Relaxed structures: In0.375Al0.625Sb/GaAs0.125Sb0.875 on GaSb(001)

Each layer is strained to the substrate's lattice, and an alloy is one quasirandom cell.

A superlattice of the two layers (Al15As4Ga24In9Sb44), relaxed in r2SCAN:
96
Lattice="8.6394 0 0 0 8.6394 0 0 0 37.4545" pbc="T T T"
Al 4.313 0.089 0.714
Al 4.289 4.224 0.67
Al 0.029 4.343 0.772
In 8.634 8.607 0.887
Sb 6.449 4.386 2.246
Sb 2.191 4.38 2.305
Sb 2.3 8.575 2.43
Sb 6.328 8.579 2.426
In 2.194 2.195 4.035
In 6.441 2.217 4.01
Al 2.223 6.44 3.989
Al 6.413 6.428 3.967
Sb 8.633 6.466 5.459
Sb 4.324 6.371 5.628
Sb 8.631 2.157 5.692
Sb 4.325 2.258 5.802
In 8.639 4.378 7.334
In 4.322 8.593 7.344
In 8.636 8.566 7.327
Al 4.319 4.359 7.36
Sb 2.248 4.34 8.999
Sb 6.39 4.34 8.998
Sb 2.156 8.625 9.099
Sb 6.483 8.626 9.098
Al 2.189 2.196 10.591
Al 6.451 2.194 10.585
Al 2.192 6.449 10.599
Al 6.448 6.452 10.592
Sb 8.636 2.271 12.106
Sb 8.635 6.369 12.073
Sb 4.324 2.169 12.216
Sb 4.325 6.473 12.186
In 0.001 8.62 13.704
Al 4.337 4.346 13.778
Al 8.623 4.344 13.765
Al 4.322 8.617 13.754
Sb 2.154 4.414 15.294
Sb 6.486 4.402 15.361
Sb 2.231 8.555 15.364
Sb 6.411 8.552 15.368
In 6.469 2.143 17.015
In 2.174 2.185 16.957
Al 2.156 6.464 16.982
Al 6.484 6.492 17.024
Sb 0.023 6.5 18.599
Sb 4.298 6.488 18.562
Sb 0.029 2.141 18.705
Sb 4.295 2.156 18.729
Ga 4.317 4.365 20.134
Ga 0.006 4.33 20.153
Ga 0.11 8.632 20.234
Ga 4.218 8.6 20.194
Sb 6.462 8.631 21.647
Sb 2.178 4.33 21.663
Sb 6.464 4.324 21.662
As 2.187 8.637 21.666
Ga 2.25 2.073 23.123
Ga 2.173 6.578 23.083
Ga 6.379 2.147 23.188
Ga 6.479 6.486 23.16
Sb 0.007 2.143 24.603
As 4.305 2.142 24.605
Sb 0.021 6.498 24.63
Sb 4.309 6.494 24.639
Ga 0.001 0.01 26.145
Ga 4.32 0.105 26.069
Ga 4.308 4.213 26.055
Ga 0.011 4.312 26.124
Sb 2.174 0.021 27.629
Sb 6.467 0.02 27.629
Sb 2.173 4.298 27.63
Sb 6.468 4.3 27.639
Ga 2.175 6.481 29.137
Ga 6.491 2.138 29.189
Ga 2.157 2.158 29.166
Ga 6.466 6.501 29.167
Sb 0.02 2.144 30.706
Sb 4.307 2.136 30.684
Sb 0.019 6.498 30.706
Sb 4.302 6.505 30.694
Ga 0.002 4.304 32.212
Ga 4.318 4.314 32.15
Ga 0.1 0.021 32.294
Ga 4.225 0.009 32.265
As 2.183 0.024 33.72
Sb 6.462 0.02 33.723
Sb 2.193 4.302 33.695
Sb 6.445 4.293 33.703
Ga 2.186 6.571 35.092
Ga 2.244 2.078 35.201
Ga 6.458 6.472 35.18
Ga 6.371 2.158 35.291
Sb 0.025 6.435 36.611
As 4.289 2.136 36.717
Sb 0.011 2.197 36.682
Sb 4.297 6.497 36.684
